Relaxed point defects in IrN2 (P21/c)

Each is one defect in a periodic cell, named by the atoms that it adds and removes. Nearby atoms may have rearranged, and its site needn't be the most stable one. Unless it was free, the lattice is the bulk crystal's, which may come from another functional.

One interstitial Cl atom (ClIr32N64, charge -1, atomic moments summing to 1.9 μB), loosely relaxed in r2SCAN:
97
Lattice="0 9.7974 0 -9.6736 4.8987 -0.0202 -3.0368 4.8987 9.2693" pbc="T T T"
N -3.532 2.868 0.68
N -8.332 7.761 0.716
N -3.512 7.756 0.728
N -8.372 12.653 0.773
N -6.047 4.407 0.908
N -1.19 4.406 0.927
N -6.044 9.309 0.913
N -1.196 9.276 0.927
Ir -4.057 4.885 0.999
Ir -8.89 9.78 1.026
Ir -4.058 9.786 0.986
Ir -8.881 14.671 1.03
Ir -1.508 2.425 1.191
Ir -6.391 7.336 1.273
Ir -1.572 7.307 1.337
N -4.431 11.764 1.302
Ir -6.417 12.232 1.252
N -9.229 6.849 1.351
N -4.411 6.851 1.372
N -9.25 11.74 1.412
N -2.083 10.188 1.503
N -6.929 5.311 1.557
N -2.107 5.294 1.579
N -6.933 10.21 1.553
N -2.061 2.963 2.945
N -4.298 4.469 3.024
N -9.111 9.343 3.044
N -4.313 9.346 2.995
N -9.102 14.226 3.047
N -6.794 7.818 3.22
N -6.841 12.699 3.22
Ir -9.589 7.311 3.314
Ir -4.814 7.338 3.322
N -1.974 7.801 3.273
Ir -4.864 12.246 3.259
N -2.962 11.818 3.385
Ir -9.66 12.21 3.353
Ir -2.359 9.735 3.486
Ir -2.345 4.87 3.591
Ir -7.166 9.782 3.587
Ir -7.154 14.672 3.587
N -5.174 5.373 3.678
N -10.014 10.232 3.696
N -5.175 10.259 3.656
N -9.986 15.102 3.699
N -7.666 6.905 3.893
N -2.87 6.902 3.921
N -7.715 11.792 3.882
Cl -1.966 11.812 4.96
N -4.989 7.78 5.34
N -5.123 12.675 5.253
N -9.644 7.797 5.423
N -9.868 12.631 5.368
N -7.536 9.316 5.547
N -2.795 4.472 5.638
Ir -5.555 4.904 5.628
N -2.698 9.35 5.565
Ir -5.562 9.789 5.62
N -7.516 14.186 5.555
Ir -10.406 9.768 5.657
Ir -10.275 14.633 5.733
Ir -7.807 7.353 5.924
Ir -3.056 7.377 5.932
Ir -7.917 12.217 5.915
N -5.856 6.865 6.005
N -10.769 11.739 6.011
N -5.958 11.747 5.973
N -3.623 5.408 6.24
N -8.447 10.204 6.201
N -8.345 15.099 6.212
N -10.444 16.657 6.158
N -3.662 10.184 6.257
Ir -3.438 12.425 6.258
N -10.625 9.361 7.701
N -5.77 9.366 7.669
N -10.602 14.246 7.739
N -5.77 14.265 7.677
N -8.274 7.813 7.87
N -3.456 7.84 7.858
N -8.314 12.706 7.864
Ir -6.287 7.342 7.956
Ir -11.153 12.238 7.973
Ir -6.321 12.233 7.969
Ir -11.129 17.145 8.042
N -3.466 12.719 8.138
Ir -8.657 9.783 8.226
Ir -8.642 14.68 8.229
Ir -3.82 9.785 8.264
N -11.506 10.272 8.335
N -6.67 10.259 8.316
Ir -3.823 14.706 8.28
N -11.491 15.163 8.349
N -6.654 15.168 8.313
N -4.351 6.923 8.471
N -9.198 11.799 8.517
N -9.157 16.702 8.504
N -4.4 11.785 8.636

One interstitial Cl atom (ClIr32N64, charge +1), loosely relaxed in r2SCAN:
97
Lattice="0 9.7974 0 -9.6736 4.8987 -0.0202 -3.0368 4.8987 9.2693" pbc="T T T"
N -3.488 2.898 0.723
N -8.341 7.791 0.734
N -3.49 7.783 0.712
N -8.345 12.695 0.726
N -6.031 4.438 0.922
N -6.029 9.328 0.874
N -1.184 9.325 0.927
Ir -4.033 9.797 0.93
N -1.203 4.441 0.964
Ir -8.881 4.915 1.005
Ir -4.047 4.925 1.016
Ir -8.876 9.815 1.029
Ir -6.388 12.266 1.24
Ir -1.542 2.467 1.295
Ir -6.385 7.358 1.264
Ir -1.551 7.363 1.293
N -4.389 11.789 1.337
N -9.232 6.884 1.376
N -4.396 6.891 1.369
N -9.234 11.785 1.373
N -6.906 10.242 1.504
N -6.92 5.343 1.558
N -2.103 5.347 1.589
N -2.083 10.236 1.551
N -4.247 9.335 2.829
N -4.27 4.499 3.048
N -9.163 9.392 3.042
N -9.08 14.286 3.025
N -1.944 2.984 3.23
N -6.817 7.837 3.199
N -1.957 7.854 3.241
N -6.799 12.736 3.202
Ir -9.641 7.376 3.322
Ir -4.804 7.357 3.311
Ir -9.645 12.269 3.315
Ir -4.808 12.285 3.253
N -5.188 10.273 3.406
Ir -7.218 9.805 3.504
Ir -2.328 4.938 3.609
Ir -2.257 9.828 3.557
Ir -7.135 14.701 3.586
N -5.159 5.388 3.693
N -10.032 10.307 3.676
N -9.956 15.191 3.673
N -7.683 6.932 3.869
N -2.86 6.962 3.913
N -7.689 11.832 3.852
N -2.816 11.889 3.872
Cl -4.353 10.196 4.896
N -9.86 7.818 5.347
N -9.861 12.702 5.336
N -5.062 7.66 5.404
N -5.038 12.63 5.365
N -7.835 9.415 5.485
N -7.536 14.226 5.537
N -2.752 4.447 5.555
Ir -10.464 9.843 5.64
Ir -10.313 14.728 5.625
Ir -5.569 14.653 5.639
N -2.475 9.295 5.795
Ir -6.014 9.434 5.845
Ir -7.894 7.372 5.912
Ir -7.934 12.277 5.909
N -5.919 6.756 6.043
Ir -3.05 7.361 5.968
N -10.76 11.809 6.01
N -5.981 11.759 6.043
Ir -2.992 12.282 5.963
N -10.701 16.703 6.011
N -3.63 5.337 6.21
N -8.575 10.3 6.222
N -8.394 15.152 6.19
N -3.235 10.227 6.426
N -10.628 9.398 7.678
N -10.586 14.289 7.723
N -5.76 14.26 7.658
N -5.739 9.349 7.818
N -8.292 7.845 7.875
N -3.463 7.826 7.922
N -8.31 12.744 7.861
N -3.451 12.734 7.895
Ir -6.304 7.336 7.997
Ir -11.148 12.264 7.981
Ir -6.318 12.252 7.959
Ir -11.129 17.169 7.986
Ir -8.671 9.82 8.236
Ir -8.641 14.712 8.206
Ir -3.819 14.699 8.246
Ir -3.799 9.8 8.308
N -11.514 10.297 8.325
N -6.655 15.174 8.275
N -6.67 10.292 8.363
N -11.449 15.189 8.375
N -9.198 11.839 8.517
N -4.357 11.827 8.533
N -9.178 16.732 8.494
N -4.354 6.913 8.551

One interstitial Cl atom (ClIr32N64, charge +3), loosely relaxed in r2SCAN:
97
Lattice="0 9.7974 0 -9.6736 4.8987 -0.0202 -3.0368 4.8987 9.2693" pbc="T T T"
N -3.524 2.88 0.742
N -8.351 7.764 0.713
N -3.534 7.794 0.711
N -8.37 12.665 0.746
N -6.095 4.406 0.89
N -1.199 4.42 0.907
N -6.039 9.303 0.918
Ir -8.908 4.892 1.017
Ir -4.063 4.909 0.983
N -1.23 9.343 0.96
Ir -8.879 9.783 0.991
Ir -4.061 9.803 1.012
Ir -1.577 7.381 1.241
Ir -1.563 2.456 1.298
N -4.417 6.882 1.349
Ir -6.405 7.34 1.269
N -9.265 11.759 1.348
Ir -6.422 12.222 1.264
N -9.241 6.863 1.367
N -4.431 11.766 1.369
N -6.968 5.311 1.532
N -2.107 5.374 1.452
N -6.925 10.199 1.568
N -2.117 10.252 1.585
N -4.66 4.459 2.874
N -8.97 9.292 3.001
N -9.182 14.238 3.032
N -4.26 9.37 3.051
N -1.91 2.916 3.224
N -6.805 7.797 3.235
N -1.978 7.967 3.195
N -6.869 12.69 3.232
Ir -9.621 7.32 3.323
Ir -4.844 7.361 3.312
Ir -9.681 12.223 3.318
Ir -4.909 12.2 3.313
Ir -1.833 5.348 3.464
N -5.465 5.457 3.556
Ir -7.092 9.76 3.613
Ir -2.316 9.856 3.613
Ir -7.268 14.676 3.605
N -5.132 10.251 3.713
N -10.025 15.166 3.693
N -2.832 7.077 3.843
N -9.676 10.171 3.754
N -7.704 6.905 3.907
N -7.708 11.785 3.899
N -2.836 11.88 3.899
Cl -3.583 4.537 4.151
N -5.026 7.747 5.363
N -9.861 7.759 5.376
N -5.068 12.624 5.383
N -9.867 12.668 5.361
N -7.529 9.293 5.579
N -2.734 9.327 5.563
N -7.627 14.206 5.567
Ir -10.327 9.782 5.704
Ir -5.554 9.77 5.668
Ir -10.422 14.693 5.651
Ir -5.656 14.672 5.672
Ir -7.913 7.333 5.934
Ir -3.057 7.348 5.939
Ir -7.917 12.223 5.93
N -2.584 4.414 5.964
N -5.928 6.855 6.024
N -5.93 11.727 6.035
N -10.726 11.765 6.033
Ir -3.053 12.233 6.011
N -10.746 16.66 6.04
N -8.391 10.206 6.232
N -3.604 10.227 6.2
N -8.471 15.115 6.225
N -3.457 5.351 6.379
N -5.787 9.356 7.69
N -10.629 14.257 7.677
N -5.803 14.259 7.687
N -10.621 9.355 7.756
N -8.316 7.815 7.882
N -3.481 7.806 7.887
N -8.324 12.717 7.874
N -3.489 12.696 7.927
Ir -6.329 7.339 7.974
Ir -11.161 12.241 7.968
Ir -6.341 12.237 7.967
Ir -11.156 17.127 8.001
Ir -8.668 9.788 8.242
Ir -3.84 9.779 8.237
Ir -8.672 14.685 8.241
N -6.676 10.265 8.318
Ir -3.858 14.688 8.299
N -11.518 15.159 8.316
N -6.693 15.171 8.328
N -11.508 10.271 8.368
N -4.382 6.912 8.536
N -9.212 11.811 8.52
N -4.392 11.795 8.526
N -9.205 16.702 8.525

One interstitial Cl atom (ClIr32N64, atomic moments summing to 0.9 μB), loosely relaxed in r2SCAN:
97
Lattice="0 9.7974 0 -9.6736 4.8987 -0.0202 -3.0368 4.8987 9.2693" pbc="T T T"
N -3.519 2.866 0.687
N -8.334 7.764 0.72
N -3.505 7.759 0.723
N -8.366 12.659 0.772
N -6.044 4.407 0.907
N -1.192 4.408 0.931
N -6.041 9.308 0.912
N -1.194 9.286 0.931
Ir -8.881 4.878 1.03
Ir -4.057 4.885 0.994
Ir -8.89 9.779 1.025
Ir -4.054 9.783 0.989
Ir -1.519 2.425 1.214
Ir -6.387 7.334 1.273
Ir -1.569 7.319 1.331
N -4.42 11.761 1.311
Ir -6.407 12.231 1.253
N -9.23 6.852 1.351
N -4.406 6.851 1.367
N -9.246 11.744 1.405
N -6.93 10.209 1.549
N -2.085 10.193 1.51
N -6.928 5.312 1.553
N -2.106 5.3 1.578
N -2.055 2.954 2.995
N -4.3 4.471 3.022
N -9.12 9.347 3.045
N -4.312 9.349 2.998
N -9.106 14.234 3.045
N -6.799 7.818 3.217
N -6.85 12.702 3.21
Ir -9.61 7.314 3.315
Ir -4.815 7.339 3.315
N -1.978 7.8 3.265
Ir -9.661 12.214 3.338
Ir -4.871 12.245 3.255
Ir -2.355 9.739 3.499
N -2.961 11.811 3.457
Ir -2.347 4.873 3.595
Ir -7.17 9.78 3.581
Ir -7.157 14.674 3.584
N -5.177 5.375 3.674
N -10.018 10.237 3.693
N -5.182 10.257 3.654
N -9.989 15.108 3.701
N -7.67 6.906 3.889
N -2.871 6.904 3.916
N -7.718 11.792 3.875
Cl -1.945 11.796 5.035
N -5.164 12.676 5.233
N -4.991 7.779 5.337
N -9.639 7.802 5.422
N -9.871 12.625 5.36
N -7.539 9.314 5.542
N -2.807 4.484 5.62
Ir -5.566 4.906 5.628
N -2.71 9.352 5.563
Ir -5.569 9.783 5.618
N -7.525 14.185 5.551
Ir -10.412 9.767 5.656
Ir -10.28 14.62 5.724
Ir -7.801 7.349 5.926
Ir -3.059 7.378 5.933
Ir -7.924 12.215 5.913
N -5.855 6.864 6.005
N -10.771 11.738 6.009
N -5.973 11.738 5.965
N -3.628 5.413 6.232
N -8.449 10.201 6.197
Ir -3.494 12.437 6.226
N -8.35 15.095 6.214
N -10.418 16.656 6.184
N -3.674 10.176 6.253
N -10.619 9.364 7.697
N -5.767 9.363 7.669
N -10.597 14.243 7.738
N -5.768 14.268 7.675
N -8.268 7.814 7.871
N -3.457 7.832 7.865
N -8.312 12.702 7.864
Ir -6.285 7.339 7.957
Ir -11.152 12.238 7.968
Ir -6.314 12.237 7.964
Ir -11.122 17.146 8.037
N -3.42 12.713 8.117
Ir -8.652 9.784 8.227
Ir -8.637 14.677 8.23
Ir -3.815 9.78 8.26
N -11.501 10.272 8.333
N -6.665 10.261 8.313
Ir -3.817 14.703 8.274
N -11.487 15.159 8.348
N -6.651 15.167 8.316
N -4.348 6.914 8.486
N -9.194 11.797 8.517
N -9.152 16.701 8.508
N -4.36 11.785 8.613

One interstitial Cl atom (ClIr32N64, charge +2, atomic moments summing to 0.9 μB), loosely relaxed in r2SCAN:
97
Lattice="0 9.7974 0 -9.6736 4.8987 -0.0202 -3.0368 4.8987 9.2693" pbc="T T T"
N -3.486 2.902 0.725
N -8.341 7.791 0.73
N -3.491 7.786 0.713
N -8.346 12.696 0.723
N -6.031 4.441 0.919
N -6.031 9.332 0.876
N -1.185 9.328 0.93
Ir -4.032 9.802 0.936
N -1.201 4.441 0.96
Ir -8.88 4.915 1.006
Ir -4.04 4.925 1.018
Ir -8.878 9.815 1.021
Ir -6.389 12.269 1.242
Ir -1.541 2.467 1.297
Ir -6.385 7.36 1.267
Ir -1.55 7.365 1.293
N -4.388 11.796 1.335
N -9.229 6.884 1.372
N -4.394 6.894 1.368
N -9.233 11.786 1.369
N -6.912 10.243 1.502
N -6.919 5.344 1.557
N -2.097 5.348 1.582
N -2.08 10.236 1.563
N -4.278 9.343 2.835
N -9.161 9.392 3.031
N -9.086 14.285 3.024
N -4.269 4.497 3.05
N -1.946 2.979 3.23
N -6.818 7.839 3.201
N -1.955 7.851 3.244
Ir -4.81 12.288 3.249
N -6.8 12.74 3.2
Ir -9.639 7.375 3.318
Ir -4.803 7.356 3.313
Ir -9.643 12.269 3.314
N -5.2 10.283 3.386
Ir -7.218 9.815 3.517
Ir -2.326 4.937 3.604
Ir -2.256 9.825 3.575
Ir -7.135 14.706 3.585
N -5.154 5.386 3.691
N -10.025 10.306 3.675
N -9.952 15.192 3.673
N -7.681 6.934 3.871
N -2.854 6.957 3.909
N -7.686 11.838 3.855
N -2.815 11.884 3.877
Cl -4.364 10.194 4.934
N -9.857 7.815 5.346
N -9.86 12.703 5.338
N -5.055 7.64 5.411
N -5.035 12.636 5.363
N -7.857 9.418 5.48
N -7.533 14.229 5.538
N -2.748 4.45 5.554
Ir -10.461 9.84 5.639
Ir -5.564 14.65 5.642
Ir -10.309 14.726 5.631
N -2.473 9.294 5.782
Ir -6.033 9.374 5.824
Ir -7.889 7.37 5.917
Ir -7.931 12.278 5.909
Ir -3.046 7.356 5.965
N -10.755 11.809 6.009
N -5.969 11.782 6.039
Ir -2.985 12.288 5.96
N -10.697 16.703 6.011
N -5.911 6.742 6.051
N -3.623 5.336 6.212
N -8.57 10.306 6.228
N -8.386 15.153 6.191
N -3.235 10.235 6.417
N -10.629 9.399 7.677
N -10.59 14.288 7.723
N -5.761 14.258 7.661
N -5.748 9.344 7.817
N -8.293 7.843 7.882
N -3.466 7.827 7.92
N -8.312 12.742 7.863
N -3.452 12.735 7.896
Ir -6.303 7.33 8
Ir -11.151 12.263 7.978
Ir -6.317 12.252 7.956
Ir -11.132 17.17 7.983
Ir -8.671 9.82 8.24
Ir -8.645 14.714 8.206
Ir -3.82 14.701 8.248
Ir -3.81 9.802 8.294
N -11.515 10.297 8.326
N -6.655 15.169 8.28
N -6.672 10.288 8.354
N -11.453 15.189 8.369
N -9.199 11.84 8.519
N -4.357 11.828 8.53
N -9.18 16.732 8.495
N -4.352 6.913 8.553

One interstitial Cu atom (CuIr32N64, charge +1), loosely relaxed in r2SCAN:
97
Lattice="0 9.7974 0 -9.6736 4.8987 -0.0202 -3.0368 4.8987 9.2693" pbc="T T T"
N -3.504 2.897 0.722
N -8.341 7.782 0.72
N -3.502 7.78 0.731
N -8.35 12.684 0.717
N -6.045 4.435 0.923
N -6.045 9.325 0.895
N -1.186 9.315 0.914
N -1.204 4.43 0.954
Ir -8.882 4.908 1.002
Ir -4.055 4.92 1.027
Ir -8.884 9.805 1.012
Ir -4.041 9.795 0.964
Ir -6.408 12.261 1.246
Ir -1.544 2.464 1.284
Ir -6.392 7.356 1.283
Ir -1.546 7.35 1.295
N -4.405 11.792 1.332
N -9.23 6.876 1.367
N -4.404 6.884 1.386
N -9.233 11.773 1.368
N -6.939 10.232 1.528
N -2.077 10.226 1.542
N -6.93 5.336 1.569
N -2.097 5.339 1.584
N -4.311 9.33 2.908
N -9.115 9.382 3.038
N -9.079 14.272 3.028
N -4.272 4.51 3.06
N -1.923 2.991 3.221
N -6.805 7.83 3.236
N -1.95 7.824 3.237
Ir -4.845 12.329 3.235
N -6.82 12.742 3.209
Ir -9.628 7.365 3.316
Ir -4.816 7.359 3.333
Ir -9.637 12.249 3.317
N -5.264 10.275 3.402
Ir -2.217 9.786 3.526
Ir -2.308 4.929 3.607
Ir -7.161 9.798 3.585
Ir -7.147 14.704 3.601
N -5.166 5.398 3.711
N -9.995 10.288 3.685
N -9.955 15.176 3.676
N -7.687 6.924 3.892
N -2.859 6.944 3.906
N -7.682 11.825 3.886
N -2.795 11.911 3.858
Cu -4.09 10.599 4.678
N -9.853 7.793 5.35
N -9.854 12.682 5.348
N -5.055 7.756 5.409
N -5.031 12.686 5.366
N -2.717 4.459 5.573
N -7.599 9.315 5.562
Ir -10.402 9.822 5.639
N -7.551 14.212 5.556
Ir -10.368 14.703 5.634
Ir -5.578 4.895 5.658
N -2.608 9.265 5.653
Ir -7.917 7.341 5.924
Ir -3.063 7.347 5.944
Ir -5.703 9.706 5.853
Ir -7.913 12.249 5.924
N -5.933 6.838 6.031
N -10.748 11.782 6.007
Ir -3.018 12.322 5.968
N -10.729 16.687 6.01
N -5.943 11.762 6.055
N -3.617 5.34 6.213
N -8.474 10.225 6.213
N -8.431 15.12 6.205
N -3.471 10.176 6.343
N -10.62 9.384 7.675
N -10.611 14.277 7.689
N -5.779 14.271 7.676
N -5.805 9.36 7.797
N -8.316 7.836 7.871
N -3.474 7.819 7.905
N -8.316 12.733 7.875
N -3.463 12.733 7.904
Ir -6.333 7.345 7.983
Ir -11.156 12.254 7.963
Ir -6.325 12.26 7.979
Ir -11.144 17.158 7.972
Ir -8.673 9.813 8.243
Ir -8.662 14.699 8.222
Ir -3.824 14.698 8.244
Ir -3.819 9.79 8.288
N -11.511 10.285 8.318
N -11.493 15.18 8.339
N -6.673 15.179 8.302
N -6.696 10.297 8.375
N -4.371 6.914 8.537
N -9.207 11.83 8.527
N -4.365 11.824 8.537
N -9.202 16.722 8.508

One interstitial Cu atom (CuIr32N64, charge +3), loosely relaxed in r2SCAN:
97
Lattice="0 9.7974 0 -9.6736 4.8987 -0.0202 -3.0368 4.8987 9.2693" pbc="T T T"
N -3.537 2.881 0.714
N -8.319 7.783 0.693
N -3.507 7.784 0.735
N -8.348 12.672 0.749
N -6.04 4.424 0.932
N -1.202 4.423 0.927
N -6.038 9.328 0.927
N -1.197 9.305 0.929
Ir -8.879 4.888 1.003
Ir -4.056 4.904 1.008
Ir -8.882 9.802 1.002
Ir -4.053 9.802 1.017
Ir -1.546 2.438 1.232
N -9.21 6.871 1.318
Ir -1.552 7.342 1.304
Ir -6.376 7.356 1.275
Ir -6.396 12.251 1.3
N -4.388 6.875 1.379
N -9.235 11.761 1.386
N -4.416 11.775 1.366
N -6.921 5.326 1.57
N -2.1 5.328 1.565
N -6.928 10.228 1.573
N -2.08 10.21 1.551
N -2.152 2.95 2.974
N -9.067 9.372 3.028
N -4.261 9.376 3.047
N -9.079 14.219 3.033
N -4.299 4.494 3.051
Ir -9.399 7.305 3.227
N -6.727 7.846 3.235
N -6.83 12.715 3.24
Ir -4.784 7.359 3.331
N -1.942 7.825 3.26
Ir -9.643 12.229 3.323
Ir -4.836 12.26 3.356
Ir -2.344 4.928 3.585
Ir -7.133 9.811 3.604
Ir -2.298 9.797 3.582
Ir -7.124 14.687 3.604
N -5.159 5.395 3.695
N -9.984 10.25 3.686
N -5.151 10.274 3.7
N -2.942 11.752 3.682
N -9.921 15.141 3.659
N -7.586 6.905 3.849
N -2.834 6.93 3.913
N -7.696 11.811 3.898
Cu -11.173 7.568 4.596
N -9.878 12.684 5.339
N -5.022 7.793 5.36
N -5.125 12.696 5.414
N -2.801 4.479 5.607
N -7.569 9.331 5.563
N -2.731 9.36 5.568
N -7.566 14.213 5.565
Ir -5.594 4.913 5.661
N -9.753 7.832 5.651
Ir -10.416 9.832 5.692
Ir -5.586 9.794 5.657
Ir -10.388 14.693 5.658
Ir -7.884 7.34 5.913
Ir -3.071 7.379 5.931
Ir -7.934 12.248 5.928
N -5.887 6.885 6.018
N -10.77 11.79 5.992
N -5.987 11.758 6.026
Ir -3.289 12.274 6.015
N -3.642 5.391 6.228
N -8.453 10.234 6.217
N -3.646 10.231 6.227
N -8.431 15.116 6.208
N -10.652 16.618 6.221
N -10.643 9.396 7.711
N -5.794 9.374 7.685
N -10.624 14.277 7.683
N -5.803 14.275 7.693
N -8.303 7.828 7.9
N -3.483 7.84 7.866
N -8.333 12.729 7.879
N -3.525 12.722 7.933
Ir -6.322 7.35 7.96
Ir -6.347 12.248 7.982
Ir -11.165 12.264 7.952
Ir -11.187 17.158 8.015
Ir -8.668 9.801 8.246
Ir -8.669 14.7 8.247
Ir -3.841 9.797 8.254
N -11.524 10.299 8.333
N -6.682 10.274 8.331
Ir -3.845 14.71 8.254
N -11.521 15.178 8.329
N -6.683 15.179 8.329
N -4.367 6.926 8.501
N -9.213 11.819 8.522
N -9.191 16.722 8.542
N -4.403 11.814 8.567

One interstitial Cu atom (CuIr32N64, charge -1), loosely relaxed in r2SCAN:
97
Lattice="0 9.7974 0 -9.6736 4.8987 -0.0202 -3.0368 4.8987 9.2693" pbc="T T T"
N -3.563 2.888 0.718
N -8.329 7.781 0.688
N -3.511 7.782 0.73
N -8.375 12.674 0.769
N -6.057 4.424 0.927
N -1.213 4.42 0.919
N -6.042 9.328 0.923
N -1.205 9.31 0.925
Ir -8.893 4.896 1.006
Ir -4.069 4.904 1.016
Ir -8.893 9.797 1.005
Ir -4.056 9.805 1.011
Ir -1.569 2.447 1.19
N -9.251 6.879 1.315
Ir -1.562 7.346 1.304
Ir -6.392 7.358 1.283
Ir -6.43 12.247 1.275
N -4.402 6.877 1.381
N -9.253 11.756 1.398
N -4.438 11.782 1.357
N -2.095 10.222 1.542
N -6.94 5.332 1.568
N -2.111 5.326 1.561
N -6.94 10.225 1.566
N -2.166 2.955 3.003
N -4.319 4.49 3.043
N -9.078 9.365 3.024
N -4.276 9.38 3.036
N -9.103 14.234 3.033
Ir -9.412 7.306 3.224
N -6.749 7.842 3.244
N -6.854 12.722 3.228
Ir -4.79 7.358 3.33
N -1.953 7.836 3.261
Ir -9.66 12.227 3.329
Ir -4.897 12.25 3.313
Ir -2.361 4.917 3.582
Ir -7.153 9.798 3.601
Ir -2.325 9.803 3.576
Ir -7.15 14.692 3.6
N -5.177 5.396 3.696
N -10.006 10.239 3.688
N -5.176 10.276 3.693
N -3.007 11.784 3.7
N -9.942 15.165 3.665
N -7.598 6.921 3.939
N -2.848 6.936 3.914
N -7.721 11.81 3.896
Cu -11.191 7.487 4.616
N -9.868 12.677 5.343
N -5.119 12.681 5.324
N -4.997 7.794 5.358
N -2.787 4.453 5.596
N -9.694 7.812 5.588
N -7.545 9.331 5.567
N -2.715 9.369 5.566
N -7.547 14.209 5.562
Ir -5.572 4.911 5.658
Ir -10.393 9.818 5.689
Ir -5.566 9.802 5.656
Ir -10.373 14.704 5.671
Ir -3.06 7.38 5.929
Ir -7.926 12.248 5.924
N -5.864 6.88 6.028
Ir -7.82 7.353 5.951
N -10.764 11.777 5.996
N -5.968 11.759 6.017
Ir -3.303 12.287 6.03
N -3.625 5.379 6.23
N -8.442 10.227 6.226
N -3.641 10.238 6.231
N -8.409 15.119 6.215
N -10.6 16.642 6.221
N -10.624 9.385 7.719
N -5.779 9.377 7.692
N -10.611 14.282 7.692
N -5.78 14.273 7.691
N -8.283 7.82 7.904
N -3.465 7.846 7.86
N -8.318 12.725 7.875
N -3.471 12.72 7.94
Ir -6.293 7.355 7.982
Ir -6.327 12.248 7.977
Ir -11.155 12.263 7.955
Ir -11.154 17.156 8.066
Ir -8.66 9.797 8.248
Ir -8.651 14.697 8.239
Ir -3.824 14.706 8.248
Ir -3.827 9.806 8.251
N -11.513 10.297 8.333
N -6.675 10.276 8.334
N -11.51 15.186 8.338
N -6.664 15.18 8.333
N -4.343 6.928 8.489
N -9.208 11.821 8.53
N -9.161 16.714 8.538
N -4.389 11.821 8.569

One interstitial Cu atom (CuIr32N64, charge +2, atomic moments summing to 0.9 μB), loosely relaxed in r2SCAN:
97
Lattice="0 9.7974 0 -9.6736 4.8987 -0.0202 -3.0368 4.8987 9.2693" pbc="T T T"
N -3.534 2.88 0.709
N -8.319 7.783 0.695
N -3.505 7.781 0.732
N -8.348 12.671 0.756
N -6.04 4.422 0.927
N -1.203 4.423 0.929
N -6.036 9.326 0.924
N -1.197 9.306 0.931
Ir -8.88 4.89 1.006
Ir -4.056 4.905 1.008
Ir -8.882 9.802 1.005
Ir -4.051 9.802 1.013
Ir -1.55 2.439 1.236
N -9.215 6.871 1.32
Ir -1.555 7.343 1.305
Ir -6.376 7.355 1.276
Ir -6.397 12.249 1.292
N -4.39 6.873 1.377
N -9.238 11.761 1.389
N -4.415 11.775 1.363
N -6.922 5.325 1.568
N -2.103 5.328 1.567
N -6.928 10.226 1.57
N -2.084 10.21 1.555
N -2.162 2.943 2.979
N -4.301 4.495 3.048
N -9.069 9.372 3.032
N -4.26 9.378 3.045
N -9.083 14.222 3.036
Ir -9.406 7.303 3.229
N -6.731 7.846 3.232
N -6.832 12.717 3.237
Ir -4.785 7.359 3.33
N -1.943 7.826 3.261
Ir -9.645 12.227 3.327
Ir -4.853 12.257 3.341
Ir -2.347 4.926 3.589
Ir -7.136 9.808 3.602
Ir -2.3 9.797 3.588
Ir -7.128 14.686 3.599
N -5.164 5.397 3.694
N -9.989 10.251 3.688
N -5.159 10.275 3.696
N -2.956 11.755 3.698
N -9.929 15.146 3.661
N -7.588 6.907 3.865
N -2.839 6.931 3.912
N -7.702 11.812 3.896
Cu -11.176 7.593 4.597
N -9.878 12.684 5.342
N -5.016 7.79 5.358
N -5.12 12.688 5.38
N -2.798 4.476 5.612
N -9.748 7.823 5.65
N -7.563 9.329 5.56
N -2.729 9.36 5.571
N -7.559 14.209 5.562
Ir -5.589 4.912 5.658
Ir -10.417 9.833 5.693
Ir -5.584 9.795 5.653
Ir -10.389 14.698 5.66
Ir -7.871 7.342 5.912
Ir -3.075 7.381 5.932
Ir -7.932 12.247 5.926
N -5.89 6.881 6.015
N -10.773 11.79 5.996
N -5.981 11.757 6.023
Ir -3.287 12.276 6.022
N -3.644 5.388 6.232
N -8.454 10.23 6.217
N -3.65 10.231 6.229
N -8.427 15.114 6.205
N -10.652 16.621 6.218
N -10.639 9.396 7.713
N -5.79 9.375 7.683
N -10.622 14.28 7.686
N -5.796 14.274 7.688
N -8.297 7.827 7.9
N -3.48 7.842 7.869
N -8.327 12.73 7.876
N -3.508 12.723 7.938
Ir -6.319 7.349 7.959
Ir -6.342 12.247 7.978
Ir -11.163 12.263 7.955
Ir -11.181 17.158 8.026
Ir -8.666 9.8 8.244
Ir -8.664 14.7 8.243
Ir -3.84 9.799 8.257
N -11.524 10.3 8.335
N -6.682 10.275 8.329
Ir -3.842 14.709 8.256
N -11.52 15.18 8.334
N -6.679 15.178 8.328
N -4.366 6.929 8.506
N -9.212 11.822 8.522
N -9.183 16.722 8.54
N -4.401 11.817 8.567
